Relaxed structures from a DFT study of the reaction Al-O + HF → Al-F + H-O of one molecule with one Al-O bond in amorphous Al2O3

They can include metastable forms, forms that only their symmetry keeps from distorting, and reference structures, such as a clean host or a free molecule. Many lattices were held, and may come from another functional. Learned potentials proposed many of the starting structures, and made any amorphous part.

A cell of the film with the gas or its products, at a minimum along the reaction's path (44 Al, 1 F, 1 H and 66 O atoms), relaxed in r2SCAN+rVV10:
112
Lattice="10.3617 -0.0377 0.2703 -0.0327 10.7038 -0.0019 0.276 0.0016 10.5799" pbc="T T T"
Al 4.917 2.088 0.456
Al 5.374 5.005 0.546
O 2.333 10.056 0.526
O 5.197 0.294 0.6
O 3.991 3.857 0.645
O 9.834 9.76 0.738
Al 1.919 7.467 0.795
Al 7.872 6.034 0.926
Al 4.638 7.93 0.927
O 9.505 5.277 1.029
O 1.97 5.841 1.528
O 6.786 4.597 1.592
O 4.974 6.355 1.602
O 7.501 0.493 1.691
O 10.106 1.35 1.815
Al 2.281 4.053 1.756
O 0.383 7.695 1.767
O 2.414 2.113 2.135
Al 0.239 5.877 2.117
O 5.398 2.359 2.22
O 2.984 8.283 2.211
Al 2.723 10.063 2.167
Al 5.945 10.488 2.212
O 7.619 7.083 2.335
O 5.51 8.719 2.334
Al 10.15 9.26 2.445
Al 8.569 1.331 2.686
O 0.622 4.175 2.716
Al 0.952 1.413 2.785
O 4.1 0.233 2.901
Al 6.64 3.455 2.883
O 1.135 10.334 2.914
Al 5.945 6.986 3.031
Al 3.869 2.203 3.147
O 8.331 3.021 3.138
O 3.421 4.024 3.296
O 8.986 8.909 3.715
Al 3.154 7.861 3.93
O 9.722 6.081 3.991
Al 8.296 7.277 4.036
O 6.334 10.641 4.019
Al 9.759 3.567 4.126
O 4.513 6.767 4.13
O 8.919 0.64 4.248
O 0.414 2.153 4.306
Al 3.469 5.337 4.415
O 7.021 6.012 4.37
O 2.098 6.529 4.498
O 6.076 3.559 4.586
Al 4.688 10.652 4.631
O 4.13 1.706 4.844
O 3.246 9.398 4.794
Al 7.865 9.954 4.767
Al 0.456 6.276 5.118
O 7.08 8.362 5.201
Al 7.116 4.714 5.477
O 8.735 3.967 5.603
Al 9.949 0.87 5.743
Al 4.808 3.059 5.747
O 3.843 4.574 5.961
O 0.804 10.382 5.974
O 0.62 4.808 6.105
O 10.16 7.573 6.173
Al 2.528 10.005 6.308
O 5.107 10.072 6.323
O 8.531 10.518 6.452
Al 6.006 8.448 6.624
Al 0.293 8.893 6.877
O 6.217 4.854 6.967
O 2.976 0.818 7.122
O 10.363 2.066 7.143
O 5.341 2.313 7.24
Al 9.514 3.667 7.213
O 4.841 7.313 7.281
Al 4.497 5.593 7.387
O 2.064 8.708 7.401
Al 4.887 0.604 7.616
Al 1.525 4.836 7.605
Al 1.534 1.731 7.708
O 2.715 6.032 7.955
F 8.536 6.151 8.034
O 7.2 8.536 7.96
O 8.009 3.19 8.085
O 2.254 3.308 8.069
Al 8.152 10.123 8.144
Al 6.207 3.579 8.275
O 6.505 0.264 8.477
H 9.302 5.655 8.502
O 9.714 9.133 8.562
Al 2.756 7.657 8.694
O 4.654 4.465 8.813
O 10.299 4.648 8.772
O 4.119 10.137 8.869
O 1.253 0.881 9.26
Al 7.256 7.389 9.325
O 8.746 0.529 9.454
Al 8.068 2.143 9.524
Al 3.282 3.544 9.607
Al 5.669 10.049 9.739
Al 2.89 0.338 9.764
O 3.823 1.848 9.832
O 1.276 7.657 9.768
O 6.451 2.765 9.96
O 6.824 5.811 10.046
Al 10.076 8.428 10.153
O 3.655 7.558 10.274
O 6.113 8.463 10.273
O 9.5 2.609 10.43
O 8.698 7.391 10.358
Al 10.452 4.056 10.519
O 1.791 3.8 10.605
Al 10.116 0.778 10.65

A cell of the film after the reaction (44 Al, 1 F, 1 H and 66 O atoms), relaxed in r2SCAN+rVV10:
112
Lattice="10.3617 -0.0377 0.2703 -0.0327 10.7038 -0.0019 0.276 0.0016 10.5799" pbc="T T T"
O 1.543 3.756 0.093
Al 4.913 2.093 0.483
Al 5.358 5.013 0.516
O 2.315 10.081 0.538
O 5.163 0.299 0.647
O 4 3.85 0.658
O 9.81 9.732 0.717
Al 1.898 7.454 0.801
Al 7.867 6.017 0.918
Al 4.586 7.938 0.986
O 9.504 5.292 1.077
O 6.784 4.612 1.548
O 1.959 5.84 1.545
O 4.97 6.35 1.593
O 7.508 0.37 1.678
O 10.115 1.286 1.807
Al 2.295 4.049 1.79
O 0.374 7.699 1.764
O 2.441 2.1 2.159
O 5.414 2.366 2.232
Al 0.235 5.897 2.17
O 2.985 8.279 2.213
Al 2.742 10.067 2.174
Al 5.932 10.463 2.246
O 7.611 7.104 2.294
O 5.486 8.704 2.385
Al 10.149 9.265 2.43
Al 8.546 1.262 2.65
O 0.608 4.177 2.712
Al 0.985 1.357 2.766
O 4.098 0.238 2.945
Al 6.659 3.478 2.866
O 1.147 10.292 2.92
O 8.342 2.974 2.954
Al 5.939 6.955 3.041
Al 3.895 2.227 3.191
O 3.412 4.037 3.297
O 8.971 8.956 3.694
Al 9.746 3.417 4.013
O 9.712 6.155 4.012
Al 8.283 7.326 4.019
Al 3.141 7.868 3.954
O 6.339 10.653 4.038
O 4.489 6.753 4.134
O 8.896 0.695 4.265
O 0.476 2.106 4.274
Al 3.434 5.335 4.432
O 7.023 6.061 4.366
O 6.129 3.653 4.545
O 2.066 6.536 4.515
Al 4.733 -0.011 4.668
O 3.229 9.409 4.815
Al 7.872 9.99 4.786
O 4.225 1.768 4.881
Al 0.412 6.317 5.153
O 7.116 8.393 5.224
O 8.712 3.696 5.406
Al 7.247 4.797 5.535
Al 9.927 0.948 5.763
Al 4.939 3.164 5.791
O 3.731 4.557 5.98
O 0.8 10.473 6.035
O 0.555 4.852 6.162
O 10.191 7.647 6.205
Al 2.526 10.038 6.321
O 5.101 10.053 6.34
O 8.531 10.547 6.471
Al 6.033 8.44 6.629
O 6.047 4.665 6.854
F 8.433 5.507 6.888
Al 0.291 8.97 6.902
O 2.974 0.843 7.141
O 10.325 2.179 7.138
Al 9.378 3.823 7.058
O 5.343 2.271 7.271
O 4.92 7.261 7.281
Al 4.47 5.57 7.378
O 2.06 8.754 7.433
Al 4.87 0.59 7.625
Al 1.578 4.839 7.568
Al 1.487 1.747 7.684
O 2.722 6.067 7.946
O 7.224 8.508 7.983
O 8 3.248 8.097
O 2.199 3.316 8.128
Al 8.135 10.14 8.159
Al 6.175 3.539 8.287
O 6.486 0.218 8.493
O 9.705 9.172 8.584
Al 2.731 7.678 8.711
O 4.633 4.464 8.834
O 4.097 10.129 8.887
O 10.417 4.828 8.952
H 9.941 5.682 9.004
O 1.234 0.877 9.241
O 8.734 0.569 9.448
Al 7.142 7.45 9.391
Al 8.102 2.199 9.516
Al 3.277 3.527 9.635
Al 2.869 0.347 9.759
O 3.825 1.84 9.844
O 1.249 7.63 9.768
Al 5.631 10.078 9.78
O 6.457 2.747 9.97
O 6.787 5.82 9.983
Al 10.057 8.412 10.137
O 8.713 7.287 10.223
O 3.634 7.572 10.287
O 6.076 8.501 10.342
O 9.536 2.627 10.431
Al 10.115 0.756 10.63
Al 10.496 4.037 10.661

A cell of the film with the gas or its products, at a minimum along the reaction's path (44 Al, 1 F, 1 H and 66 O atoms), relaxed in r2SCAN+rVV10:
112
Lattice="10.4533 0.2593 -0.0187 0.2616 10.7563 0.1645 -0.0175 0.165 10.5289" pbc="T T T"
O 3.753 7.793 0.114
Al 1.997 8.161 0.349
O 1.66 9.895 0.402
O 0.431 1.43 0.526
O 4.874 3.971 0.517
Al 0.272 5.629 0.741
O 6.384 7.176 0.758
Al 2.078 0.724 1.032
O 0.587 3.97 1.026
Al 7.42 5.759 0.984
Al 8.32 9.625 1.185
O 1.51 6.751 1.339
Al 6.936 1.835 1.522
O 2.79 2.445 1.512
O 9.1 6.19 1.476
O 9.438 10.968 1.469
Al 4.81 7.448 1.572
O 7.048 10.822 1.969
O 8.366 2.767 2.186
Al 9.719 1.592 2.273
Al 1.529 3.315 2.349
Al 5.041 4.331 2.302
O 4.054 6.022 2.307
O 6.771 4.885 2.362
O 5.633 2.474 2.522
O 4.727 8.957 2.51
O 8.592 8.63 2.7
O 2.179 10.815 2.84
Al 2.316 6.335 3.05
Al 9.289 6.994 3.057
Al 5.931 10.142 3.113
O 0.554 2.15 3.173
Al 7.96 4.047 3.434
O 1.944 4.588 3.417
O 4.378 0.335 3.571
Al 3.362 9.713 3.603
O 0.465 6.75 3.66
O 2.504 8.1 3.701
O 9.211 0.701 3.771
F 6.135 7.179 3.825
Al 4.645 2.079 4.025
O 4.609 4.026 4.04
Al 8.702 9.895 4.011
O 8.625 5.695 4.088
Al 1.606 1.04 4.282
O 2.874 2.276 4.5
O 7.011 10.047 4.498
H 5.575 7.245 4.707
Al 0.971 8.048 4.706
O 8.238 3.058 4.882
Al 2.676 3.983 5.032
O 9.836 9.022 5.075
O 3.161 5.726 5.191
O 2.652 10.241 5.223
Al 9.127 1.524 5.386
O 5.623 1.8 5.532
Al 4.946 5.117 5.453
O 0.455 1.372 5.641
O 6.682 4.942 5.677
Al 7.991 6.138 5.692
O 5.05 7.024 5.945
O 7.674 7.779 6.075
Al 6.603 10.976 6.136
O 1.562 7.609 6.271
O 8.459 10.912 6.278
Al 3.232 6.965 6.431
O 5.279 9.759 6.401
Al 7.823 3.765 6.521
O 4.21 3.851 6.549
O 1.674 3.795 6.643
Al 8.804 9.135 6.655
Al 3.564 10.22 6.765
Al 6.078 8.234 6.926
Al 0.483 2.509 6.98
O 9.121 2.563 7.083
O 8.722 5.291 7.092
O 3.589 1.131 7.312
Al 5.044 2.26 7.266
O 3.41 8.46 7.537
Al 1.444 8.678 7.708
O 6.233 0.942 7.785
O 10.098 8.861 7.776
Al 3.025 4.233 7.937
O 7.398 9.266 7.878
O 1.986 10.323 7.876
O 6.916 3.393 8.001
O 3.34 5.993 8.015
Al 2.374 0.919 8.577
O 0.948 1.941 8.56
O 5.587 7.59 8.574
O 4.528 3.165 8.845
Al 8.311 2.444 8.856
Al 8.784 5.446 8.923
Al 3.86 7.426 8.942
Al 7.499 10.686 8.927
O 8.815 0.731 9.147
O 8.306 7.219 9.184
O 1.467 7.88 9.283
Al 9.972 7.941 9.29
O 9.422 3.755 9.358
O 2.224 3.857 9.532
O 10.36 6.171 9.559
Al 6.876 8.075 9.64
Al 6.068 3.766 9.666
Al 0.601 3.111 9.995
O 7.269 5.079 9.986
O 3.143 1.193 10.132
O 7 2.346 10.306
O 7.128 9.681 10.343
Al 3.549 3.009 10.443
Al 10.384 10.914 10.536
O 9.719 9.144 10.591

A cell of the film after the reaction (44 Al, 1 F, 1 H and 66 O atoms), relaxed in r2SCAN+rVV10:
112
Lattice="10.4533 0.2593 -0.0187 0.2616 10.7563 0.1645 -0.0175 0.165 10.5289" pbc="T T T"
O 3.735 7.822 0.149
Al 1.97 8.172 0.365
O 1.661 9.912 0.387
O 0.445 1.444 0.51
O 4.901 3.939 0.459
Al 0.264 5.633 0.741
O 6.38 7.153 0.802
Al 2.09 0.736 1.018
O 0.623 3.984 1.027
Al 7.423 5.728 0.982
Al 8.341 9.626 1.19
O 1.472 6.77 1.353
Al 6.958 1.811 1.508
O 2.813 2.458 1.492
O 9.094 6.173 1.485
O 9.448 10.978 1.454
Al 4.779 7.388 1.584
O 7.074 10.798 1.99
O 8.381 2.757 2.177
Al 5.032 4.279 2.236
O 3.98 5.938 2.199
Al 9.74 1.595 2.256
O 6.771 4.816 2.318
Al 1.559 3.321 2.356
O 5.628 2.426 2.469
O 4.805 8.833 2.624
O 8.593 8.626 2.707
O 2.21 10.802 2.819
O 0.58 2.137 3.15
Al 2.307 6.309 3.053
Al 9.285 6.986 3.062
Al 5.957 10.107 3.129
Al 7.97 4.043 3.414
O 4.385 0.299 3.535
O 1.942 4.575 3.46
Al 3.372 9.685 3.603
O 0.451 6.721 3.684
O 2.481 8.093 3.671
O 9.23 0.707 3.758
Al 4.643 2.048 3.976
O 4.59 3.966 3.961
F 5.714 6.462 4.025
Al 8.713 9.907 4.013
O 8.556 5.722 4.085
Al 1.621 1.033 4.266
O 2.89 2.254 4.489
O 7.023 10.023 4.52
Al 0.969 8.031 4.707
O 8.25 3.079 4.876
Al 2.766 3.98 5.046
O 3.241 5.786 5.139
H 5.25 7.303 5.131
O 9.841 9.026 5.075
Al 5.033 5.18 5.204
O 2.654 10.223 5.212
Al 9.151 1.548 5.371
O 5.625 1.795 5.487
O 0.478 1.39 5.623
Al 7.956 6.156 5.713
O 6.677 4.935 5.777
O 5.015 7.192 6.103
O 7.646 7.804 6.089
Al 6.622 11 6.144
O 1.551 7.597 6.278
O 8.48 10.945 6.258
O 5.276 9.815 6.432
Al 7.857 3.785 6.532
O 4.215 3.888 6.454
Al 3.205 6.949 6.469
O 1.708 3.824 6.632
Al 8.814 9.163 6.649
Al 3.55 10.233 6.762
Al 0.519 2.536 6.956
Al 6.113 8.342 7.022
O 9.161 2.589 7.069
O 8.755 5.323 7.087
Al 5.015 2.277 7.192
O 3.563 1.157 7.281
O 3.368 8.486 7.565
Al 1.441 8.693 7.712
O 6.227 0.982 7.768
O 10.097 8.867 7.775
Al 3.074 4.244 7.91
O 7.425 9.338 7.867
O 1.955 10.352 7.86
O 6.984 3.401 8.02
O 3.361 6.009 8.035
O 0.953 1.97 8.548
Al 2.365 0.937 8.559
O 5.567 7.687 8.637
Al 8.364 2.458 8.846
O 4.54 3.186 8.775
Al 8.783 5.46 8.915
Al 7.481 10.736 8.945
Al 3.834 7.467 8.968
O 8.832 0.738 9.13
O 8.286 7.244 9.186
O 1.468 7.888 9.289
Al 9.962 7.954 9.289
O 9.444 3.778 9.368
O 2.248 3.872 9.51
Al 6.096 3.744 9.627
O 10.346 6.191 9.563
Al 6.865 8.07 9.721
Al 0.628 3.135 9.988
O 7.272 5.084 9.97
O 3.153 1.2 10.108
O 7.018 2.316 10.291
Al 3.562 3.008 10.405
O 7.136 9.695 10.352
Al 10.393 10.928 10.518
O 9.728 9.148 10.598

A cell of the film after the reaction (44 Al, 1 F, 1 H and 66 O atoms), relaxed in r2SCAN+rVV10:
112
Lattice="10.3617 -0.0377 0.2703 -0.0327 10.7038 -0.0019 0.276 0.0016 10.5799" pbc="T T T"
Al 5.394 4.979 0.466
O 2.393 10.133 0.524
Al 4.877 2.182 0.553
O 5.368 0.413 0.679
O 3.95 3.896 0.692
O 9.875 9.822 0.725
Al 1.841 7.478 0.775
O 9.507 5.318 0.904
Al 7.878 6.088 0.889
Al 4.506 7.932 0.964
H 7.884 10.38 1.042
F 7.602 2.126 1.175
O 1.92 5.881 1.539
O 4.952 6.348 1.518
O 6.787 4.686 1.622
Al 2.254 4.099 1.74
O 0.302 7.716 1.725
O 10.036 1.407 1.765
O 7.622 10.545 1.966
O 2.389 2.131 2.126
Al 0.183 5.87 2.083
O 2.933 8.326 2.162
Al 2.671 10.123 2.179
O 5.359 2.451 2.316
O 7.603 7.123 2.324
Al 5.828 10.377 2.307
O 5.387 8.649 2.441
Al 10.107 9.285 2.462
Al 8.485 1.402 2.622
Al 0.883 1.482 2.748
O 0.575 4.167 2.673
O 4.084 0.244 2.907
Al 6.678 3.524 2.918
O 1.081 10.393 2.884
Al 5.923 6.869 2.992
Al 3.809 2.293 3.187
O 8.348 3.07 3.328
O 3.312 4.068 3.346
O 9.041 8.888 3.812
Al 3.27 7.92 3.87
O 6.34 0.005 4.032
O 9.716 6.1 3.982
Al 8.273 7.291 4.04
O 4.499 6.69 4.096
O 8.898 0.653 4.187
O 0.423 2.152 4.322
Al 9.837 3.64 4.264
O 7.04 6.002 4.374
Al 3.305 5.378 4.481
O 2.089 6.746 4.453
O 6.111 3.587 4.646
Al 4.699 0.018 4.677
O 3.285 9.432 4.796
Al 7.857 9.982 4.767
O 4.109 1.76 4.86
Al 0.489 6.337 5.078
O 7.087 8.392 5.226
Al 7.163 4.732 5.53
Al 9.932 0.863 5.7
O 1.012 4.79 5.726
Al 4.809 3.111 5.754
O 8.817 4.06 5.792
O 0.739 10.3 5.895
O 3.885 4.633 5.988
Al 2.456 9.979 6.268
O 5.164 10.119 6.329
O 10.075 7.415 6.364
O 8.482 10.595 6.461
Al 6.035 8.503 6.654
Al 0.236 8.859 6.882
O 6.282 4.896 7.037
O 2.955 0.783 7.056
O 10.357 2.018 7.142
O 5.293 2.36 7.265
O 4.885 7.358 7.303
Al 9.415 3.535 7.423
Al 1.613 4.787 7.363
Al 4.533 5.647 7.405
O 2.021 8.7 7.389
Al 4.888 0.633 7.603
Al 1.564 1.751 7.662
O 2.716 6.029 7.905
O 2.34 3.295 8.003
O 7.206 8.6 8.03
O 7.936 3.1 8.244
Al 8.135 10.253 8.194
Al 6.184 3.587 8.311
O 6.488 0.332 8.501
O 10.401 4.614 8.521
O 9.715 9.288 8.566
Al 2.676 7.623 8.676
O 4.667 4.551 8.863
O 4.133 10.211 8.878
O 1.298 0.877 9.201
Al 7.122 7.552 9.449
Al 3.291 3.59 9.589
O 8.614 0.553 9.699
O 1.209 7.662 9.743
Al 2.909 0.392 9.753
Al 5.647 10.17 9.79
O 3.837 1.891 9.878
Al 8.028 2.255 9.864
O 6.351 2.963 10.05
O 6.857 5.887 10.015
Al 10.057 8.5 10.129
O 9.737 2.66 10.171
Al 10.53 4.189 10.311
O 8.643 7.513 10.336
O 3.58 7.571 10.251
O 6.011 8.581 10.383
O 1.817 3.899 10.547
Al 10.219 0.868 10.584

A cell of the film with the gas or its products, at a minimum along the reaction's path (44 Al, 1 F, 1 H and 66 O atoms), relaxed in r2SCAN+rVV10:
112
Lattice="10.4533 0.2593 -0.0187 0.2616 10.7563 0.1645 -0.0175 0.165 10.5289" pbc="T T T"
Al 1.954 8.115 0.336
O 1.614 9.851 0.385
O 0.394 1.389 0.508
O 4.821 3.939 0.495
O 6.354 7.163 0.722
Al 0.247 5.579 0.788
Al 2.042 0.679 1.008
O 0.55 3.912 1.008
Al 7.383 5.748 0.967
Al 8.266 9.615 1.159
O 1.496 6.701 1.333
O 9.387 10.956 1.447
Al 6.908 1.82 1.498
O 2.757 2.398 1.475
O 9.068 6.161 1.473
Al 4.769 7.414 1.51
O 7.01 10.808 1.945
O 8.323 2.774 2.166
Al 9.665 1.579 2.257
Al 1.502 3.255 2.327
Al 4.996 4.309 2.283
O 4.063 6.009 2.316
O 6.713 4.919 2.371
O 5.623 2.478 2.509
O 4.798 8.824 2.582
O 8.527 8.598 2.675
O 2.17 10.761 2.811
Al 2.311 6.292 3.087
Al 9.267 6.978 3.051
Al 5.923 10.105 3.093
O 0.524 2.092 3.152
Al 7.882 4.036 3.442
O 1.922 4.54 3.37
O 4.361 0.305 3.488
O 2.46 8.091 3.609
Al 3.362 9.668 3.588
O 9.138 0.678 3.737
O 0.44 6.716 3.653
Al 4.619 2.043 3.985
O 4.545 4.01 4.019
Al 8.662 9.864 3.985
O 8.568 5.7 4.072
Al 1.589 0.985 4.253
O 2.855 2.223 4.425
O 6.978 9.998 4.482
Al 0.952 8.056 4.647
O 8.217 3.019 4.857
Al 2.686 3.925 4.984
O 9.798 8.99 5.033
O 3.057 5.705 5.155
O 2.667 10.217 5.192
Al 9.083 1.477 5.36
Al 4.909 5.149 5.424
O 5.586 1.752 5.495
O 0.41 1.271 5.604
O 6.656 4.88 5.561
Al 7.943 6.098 5.689
O 4.988 6.913 5.985
O 7.619 7.749 6.006
Al 6.557 10.928 6.115
O 1.62 7.734 6.188
O 8.415 10.867 6.261
Al 3.2 6.924 6.433
O 5.245 9.702 6.375
Al 7.768 3.718 6.487
O 4.211 3.844 6.515
O 1.732 3.585 6.57
Al 8.762 9.089 6.622
Al 6.005 8.142 6.849
Al 3.533 10.163 6.757
Al 0.467 2.408 6.941
O 9.091 2.53 7.054
O 8.59 5.256 7.109
Al 5.006 2.229 7.231
O 3.563 1.082 7.289
F 0.777 5.691 7.471
O 3.391 8.423 7.591
O 6.197 0.899 7.747
Al 1.406 8.642 7.699
O 10.053 8.804 7.743
O 1.944 10.288 7.844
Al 2.978 4.188 7.879
O 7.374 9.199 7.87
O 6.864 3.346 7.971
O 3.335 5.939 8.03
H 0.61 5.721 8.45
Al 2.341 0.878 8.548
O 0.892 1.875 8.548
O 5.594 7.523 8.545
Al 8.273 2.41 8.824
O 4.48 3.118 8.818
Al 8.693 5.397 8.925
Al 3.891 7.359 8.925
Al 7.469 10.65 8.885
O 8.778 0.7 9.12
O 8.283 7.172 9.21
O 9.377 3.726 9.34
O 1.365 7.849 9.286
Al 9.916 7.943 9.292
O 2.165 3.817 9.487
Al 6.013 3.724 9.642
O 10.309 6.132 9.602
Al 6.861 8.077 9.584
Al 0.556 3.056 9.972
O 7.212 5.034 9.987
O 3.102 1.147 10.104
O 6.962 2.315 10.281
O 7.075 9.673 10.316
Al 3.498 2.973 10.406
Al 10.345 10.893 10.52
O 3.695 7.926 10.613
O 9.654 9.132 10.585

A cell of the film with the gas or its products, at a minimum along the reaction's path (44 Al, 1 F, 1 H and 66 O atoms), relaxed in r2SCAN+rVV10:
112
Lattice="10.4533 0.2593 -0.0187 0.2616 10.7563 0.1645 -0.0175 0.165 10.5289" pbc="T T T"
O 0.452 1.37 0.283
Al 1.942 8.121 0.353
O 1.615 9.831 0.447
O 4.787 3.971 0.48
Al 0.178 5.584 0.757
O 6.345 7.178 0.761
O 0.546 3.914 0.938
Al 2.008 0.678 0.968
Al 7.351 5.747 1.01
Al 8.294 9.659 1.19
O 9.162 0.257 1.317
O 1.479 6.668 1.295
Al 6.841 1.861 1.509
O 2.727 2.397 1.452
O 9.042 6.176 1.47
Al 4.763 7.436 1.523
O 7.015 10.847 1.972
O 8.213 2.788 2.261
Al 1.459 3.252 2.288
Al 4.95 4.322 2.279
O 4.037 6.025 2.301
Al 9.509 1.587 2.423
O 6.656 4.927 2.406
O 5.501 2.48 2.467
O 4.788 8.84 2.595
O 8.555 8.634 2.694
O 2.181 10.796 2.807
Al 2.29 6.321 3.046
Al 9.281 7.005 3.035
O 0.483 2.077 3.081
Al 5.921 10.116 3.104
O 1.914 4.563 3.293
O 4.352 0.297 3.526
Al 7.75 4.084 3.613
O 0.46 6.735 3.62
O 2.46 8.1 3.649
Al 3.342 9.69 3.595
O 9.169 0.627 3.853
Al 4.58 2.037 3.993
O 4.514 4.012 4.027
O 8.569 5.767 4.046
Al 8.666 9.83 4.067
Al 1.549 1.008 4.253
O 2.812 2.263 4.392
O 6.971 9.992 4.492
Al 0.957 8.015 4.698
O 8.102 2.892 4.895
Al 2.678 4.004 4.874
O 3.126 5.752 5.098
O 9.803 8.932 5.088
O 2.629 10.222 5.21
O 6.747 4.862 5.357
Al 4.979 5.174 5.386
Al 9.098 1.469 5.483
O 5.569 1.731 5.481
O 0.434 1.382 5.624
F 10.203 4.285 5.663
Al 7.992 6.122 5.68
O 5.037 6.895 6.043
O 7.62 7.76 6.03
Al 6.56 10.924 6.107
O 1.554 7.595 6.264
O 8.413 10.815 6.298
Al 3.225 6.931 6.418
O 5.253 9.705 6.399
Al 7.802 3.717 6.494
O 1.999 3.757 6.579
O 4.505 3.941 6.584
Al 0.445 2.809 6.721
Al 8.761 9.062 6.677
Al 3.544 10.213 6.756
Al 6.021 8.153 6.898
O 9.039 2.497 7.108
O 3.587 1.137 7.243
Al 5.098 2.255 7.221
O 8.444 5.317 7.187
O 3.364 8.468 7.536
Al 1.414 8.679 7.702
O 6.223 0.892 7.756
Al 3.213 4.223 7.806
O 10.065 8.806 7.782
O 7.371 9.171 7.924
O 1.916 10.348 7.872
O 6.805 3.342 7.954
O 3.294 5.988 8.048
Al 2.271 1.042 8.417
O 0.979 2.235 8.359
O 5.55 7.58 8.596
Al 8.238 2.392 8.802
O 4.433 3.129 8.829
Al 3.832 7.447 8.928
Al 7.476 10.636 8.909
Al 8.679 5.437 8.966
O 8.767 0.697 9.155
O 8.287 7.199 9.283
O 1.431 7.857 9.276
Al 9.95 7.918 9.313
O 9.281 3.738 9.362
O 2.22 4.019 9.543
Al 6.007 3.758 9.633
O 10.333 6.119 9.553
Al 6.851 8.088 9.632
Al 0.465 3.073 9.901
H 2.171 4.929 9.884
O 3.028 1.208 10.016
O 7.172 5.068 10.01
O 6.906 2.333 10.287
Al 3.545 2.921 10.443
O 7.089 9.688 10.361
Al 10.358 10.905 10.539
O 3.684 7.952 10.637
O 9.688 9.143 10.608

A cell of the film with the gas or its products, at a minimum along the reaction's path (44 Al, 1 F, 1 H and 66 O atoms), relaxed in r2SCAN+rVV10:
112
Lattice="10.4533 0.2593 -0.0187 0.2616 10.7563 0.1645 -0.0175 0.165 10.5289" pbc="T T T"
O 3.715 7.83 0.128
O 0.479 1.41 0.248
Al 1.956 8.157 0.373
O 1.619 9.872 0.43
O 4.788 3.985 0.495
Al 0.233 5.646 0.779
O 6.359 7.2 0.768
Al 2.022 0.711 0.984
Al 7.377 5.776 1.014
O 0.516 3.976 1.07
Al 8.31 9.686 1.203
O 9.177 0.296 1.302
O 1.496 6.74 1.352
Al 6.85 1.882 1.516
O 2.715 2.428 1.462
O 9.064 6.223 1.475
Al 4.776 7.457 1.537
O 7.034 10.869 1.991
O 8.234 2.816 2.255
Al 4.96 4.345 2.289
O 4.057 6.051 2.328
Al 9.51 1.602 2.431
Al 1.485 3.278 2.361
O 6.672 4.945 2.402
O 5.522 2.501 2.487
O 4.798 8.863 2.61
O 8.568 8.657 2.707
O 2.195 10.799 2.809
Al 9.289 7.021 3.049
O 0.499 2.063 3.081
Al 2.312 6.341 3.088
Al 5.926 10.147 3.116
O 1.949 4.586 3.35
O 4.354 0.327 3.533
Al 7.773 4.097 3.59
Al 3.358 9.699 3.604
O 0.458 6.743 3.662
O 2.47 8.116 3.686
O 9.12 0.646 3.84
Al 4.586 2.067 4.007
O 4.536 4.032 4.045
O 8.544 5.79 4.052
Al 8.654 9.837 4.083
Al 1.563 1.005 4.253
O 2.807 2.286 4.428
O 6.962 10.004 4.511
Al 0.958 8.032 4.722
O 8.06 2.912 4.893
Al 2.698 4.024 4.948
O 3.135 5.776 5.125
O 9.809 8.969 5.11
O 2.641 10.237 5.215
F 10.254 4.228 5.443
O 6.736 4.903 5.437
Al 4.974 5.195 5.415
Al 9.066 1.479 5.462
O 5.551 1.751 5.506
O 0.408 1.344 5.594
Al 8.002 6.146 5.697
O 5.041 6.922 6.059
O 7.63 7.78 6.059
Al 6.551 10.946 6.129
O 1.558 7.602 6.283
O 8.404 10.842 6.313
Al 3.235 6.954 6.442
O 5.256 9.718 6.411
Al 7.786 3.745 6.495
Al 0.406 2.814 6.606
O 1.935 3.801 6.643
O 4.416 3.944 6.581
Al 8.763 9.09 6.7
Al 3.548 10.204 6.754
Al 6.026 8.172 6.917
O 9.064 2.547 7.082
Al 5.066 2.274 7.241
O 8.539 5.317 7.167
O 3.589 1.115 7.279
O 3.37 8.484 7.558
Al 1.41 8.662 7.723
O 6.219 0.928 7.771
O 10.065 8.812 7.799
Al 3.176 4.276 7.893
O 7.369 9.209 7.939
O 1.897 10.328 7.874
O 6.836 3.38 7.972
O 3.305 6.024 8.062
O 0.991 2.129 8.252
Al 2.329 0.928 8.485
H 1.597 2.911 8.497
O 5.555 7.604 8.615
Al 8.266 2.429 8.805
O 4.464 3.165 8.84
Al 7.475 10.675 8.925
Al 8.705 5.46 8.966
Al 3.837 7.46 8.957
O 8.784 0.729 9.135
O 8.284 7.219 9.267
O 1.428 7.874 9.307
Al 9.948 7.934 9.334
O 9.34 3.756 9.355
O 2.14 3.825 9.473
O 10.327 6.141 9.589
Al 6.86 8.12 9.642
Al 6.018 3.773 9.66
O 7.208 5.075 10.022
O 3.074 1.194 10.053
Al 0.465 3.204 10.076
O 6.938 2.351 10.295
Al 3.491 2.984 10.423
O 7.101 9.719 10.375
Al 10.364 10.937 10.525
O 9.688 9.173 10.614
